Relaxed structures: Os(0001) on MgO(001) (rock salt structure)

The metal film is strained to fit the substrate, and the learned potential PET-MAD placed it. DFT then relaxed the substrate's upper half and the film's two nearest planes, with the rest of the film rigid.

The substrate's slab alone (40 Mg and 40 O atoms), relaxed in r2SCAN+rVV10:
80
Lattice="2.9665 8.8994 0 -8.8994 2.9665 0 0 0 27.0132" pbc="T T F"
Mg 0 0 5.54
O -4.45 1.483 5.5
O -1.483 1.483 5.5
Mg -5.933 2.966 5.54
Mg -2.966 2.966 5.54
Mg 0 2.966 5.54
O -7.416 4.45 5.5
O -4.45 4.45 5.5
O -1.483 4.45 5.5
O 1.483 4.45 5.5
Mg -5.933 5.933 5.54
Mg -2.966 5.933 5.54
Mg 0 5.933 5.54
O -4.45 7.416 5.5
O -1.483 7.416 5.5
O 1.483 7.416 5.5
Mg -5.933 8.899 5.54
Mg -2.967 8.899 5.54
Mg 0 8.899 5.54
O -4.45 10.383 5.5
O 0 0 7.622
Mg -4.45 1.483 7.622
Mg -1.483 1.483 7.622
O -5.933 2.967 7.622
O -2.966 2.966 7.622
O 0 2.966 7.622
Mg -7.416 4.45 7.622
Mg -4.45 4.45 7.622
Mg -1.483 4.45 7.622
Mg 1.483 4.45 7.622
O -5.933 5.933 7.622
O -2.966 5.933 7.622
O 0 5.933 7.622
Mg -4.45 7.416 7.622
Mg -1.483 7.416 7.622
Mg 1.483 7.416 7.622
O -5.933 8.899 7.622
O -2.966 8.899 7.622
O 0 8.899 7.622
Mg -4.45 10.383 7.622
Mg 0 0 9.72
O -4.45 1.483 9.72
O -1.483 1.483 9.72
Mg -5.933 2.967 9.72
Mg -2.966 2.966 9.72
Mg 0 2.966 9.72
O -7.416 4.45 9.72
O -4.45 4.45 9.72
O -1.483 4.45 9.72
O 1.483 4.45 9.72
Mg -5.933 5.933 9.72
Mg -2.966 5.933 9.72
Mg 0 5.933 9.72
O -4.45 7.416 9.72
O -1.483 7.416 9.72
O 1.483 7.416 9.72
Mg -5.933 8.899 9.72
Mg -2.966 8.899 9.72
Mg 0 8.899 9.72
O -4.45 10.383 9.72
O 0 0 11.841
Mg -4.45 1.483 11.801
Mg -1.483 1.483 11.801
O -5.933 2.967 11.841
O -2.967 2.966 11.841
O 0 2.966 11.841
Mg -7.416 4.45 11.801
Mg -4.45 4.45 11.801
Mg -1.483 4.45 11.801
Mg 1.483 4.45 11.801
O -5.933 5.933 11.841
O -2.967 5.933 11.841
O 0 5.933 11.841
Mg -4.45 7.416 11.801
Mg -1.483 7.416 11.801
Mg 1.483 7.416 11.801
O -5.933 8.899 11.841
O -2.967 8.899 11.841
O 0 8.899 11.841
Mg -4.45 10.383 11.801

The strained film alone (60 Os atoms), relaxed in r2SCAN+rVV10:
60
Lattice="2.9665 8.8994 0 -8.8994 2.9665 0 0 0 27.0132" pbc="T T F"
Os -2.231 1.148 14.044
Os -0.847 3.324 14.044
Os -3.418 3.522 14.044
Os -5.989 3.719 14.044
Os -8.56 3.917 14.044
Os 0.537 5.499 14.044
Os -2.034 5.697 14.044
Os -4.605 5.895 14.044
Os -7.176 6.093 14.044
Os 1.922 7.675 14.044
Os -0.649 7.872 14.044
Os -3.22 8.07 14.044
Os -5.791 8.268 14.044
Os -1.836 10.246 14.044
Os -4.407 10.443 14.044
Os -0.904 1.812 16.204
Os -3.475 2.01 16.204
Os -6.046 2.208 16.204
Os 0.48 3.988 16.204
Os -2.09 4.185 16.204
Os -4.661 4.383 16.204
Os -7.232 4.581 16.204
Os 1.865 6.163 16.204
Os -0.706 6.361 16.204
Os -3.277 6.558 16.204
Os -5.848 6.756 16.204
Os 0.678 8.536 16.204
Os -1.893 8.734 16.204
Os -4.464 8.932 16.204
Os -5.65 11.305 16.204
Os -2.233 1.148 18.411
Os -0.849 3.323 18.411
Os -3.42 3.521 18.411
Os -5.991 3.718 18.411
Os -8.562 3.916 18.411
Os 0.535 5.498 18.411
Os -2.036 5.696 18.411
Os -4.607 5.894 18.411
Os -7.177 6.092 18.411
Os 1.92 7.674 18.411
Os -0.651 7.872 18.411
Os -3.222 8.069 18.411
Os -5.793 8.267 18.411
Os -1.838 10.245 18.411
Os -4.409 10.442 18.411
Os -0.915 1.807 20.567
Os -3.486 2.005 20.567
Os -6.057 2.202 20.567
Os 0.469 3.982 20.567
Os -2.101 4.18 20.567
Os -4.672 4.378 20.567
Os -7.243 4.575 20.567
Os 1.854 6.158 20.567
Os -0.717 6.355 20.567
Os -3.288 6.553 20.567
Os -5.859 6.751 20.567
Os 0.667 8.531 20.567
Os -1.904 8.729 20.567
Os -4.475 8.926 20.567
Os -5.661 11.3 20.567
